Relaxed crystal structures

GdO(OH) (P21/m), relaxed in PBE:
{"group": "P2_1/m", "cell": {"a": 6.125, "b": 3.74, "c": 4.371, "beta": 108.7}, "sites": [["Gd", "2e", 0.1891, 0.25, 0.3324], ["O", "2e", 0.0458, 0.25, 0.7634], ["O", "2e", 0.561, 0.25, 0.7511], ["H", "2e", 0.572, 0.25, 0.9776]]}

Gd(OH)3 (P63/m), relaxed in PBE:
{"group": "P6_3/m", "cell": {"a": 6.43, "c": 3.622}, "sites": [["Gd", "2c", "1/3", "2/3", 0.25], ["O", "6h", 0.3967, 0.3121, 0.25], ["H", "6h", 0.2795, 0.1417, 0.25]]}

Eu(OH)2 (Pnma), relaxed in PBE:
{"group": "Pnma", "cell": {"a": 9.947, "b": 3.941, "c": 6.082}, "sites": [["Eu", "4c", 0.1634, 0.25, 0.0932], ["O", "4c", 0.3972, 0.25, 0.3465], ["O", "4c", 0.3678, 0.25, 0.8562], ["H", "4c", 0.4138, 0.25, 0.1877], ["H", "4c", 0.4656, 0.25, 0.8685]]}

GdOF (R-3m), relaxed in PBE:
{"group": "R-3m", "cell": {"a": 3.886, "c": 19.488}, "sites": [["Gd", "6c", 0, 0, 0.2408], ["O", "6c", 0, 0, 0.1225], ["F", "6c", 0, 0, 0.3706]]}

GdHO (Pnma), relaxed in PBE:
{"group": "Pnma", "cell": {"a": 6.108, "b": 3.732, "c": 6.747}, "sites": [["Gd", "4c", 0.2273, 0.25, 0.0969], ["O", "4c", 0.3503, 0.25, 0.416], ["H", "4c", 0.9776, 0.25, 0.6592]]}

Gd3O2NH2 (R3m), relaxed in PBE:
{"group": "R3m", "cell": {"a": 3.718, "c": 27.321}, "sites": [["Gd", "3a", 0, 0, 0], ["Gd", "3a", 0, 0, 0.7821], ["Gd", "3a", 0, 0, 0.2179], ["N", "3a", 0, 0, 0.5064], ["H", "3a", 0, 0, 0.6968], ["H", "3a", 0, 0, 0.9129], ["O", "3a", 0, 0, 0.0849], ["O", "3a", 0, 0, 0.3033]]}
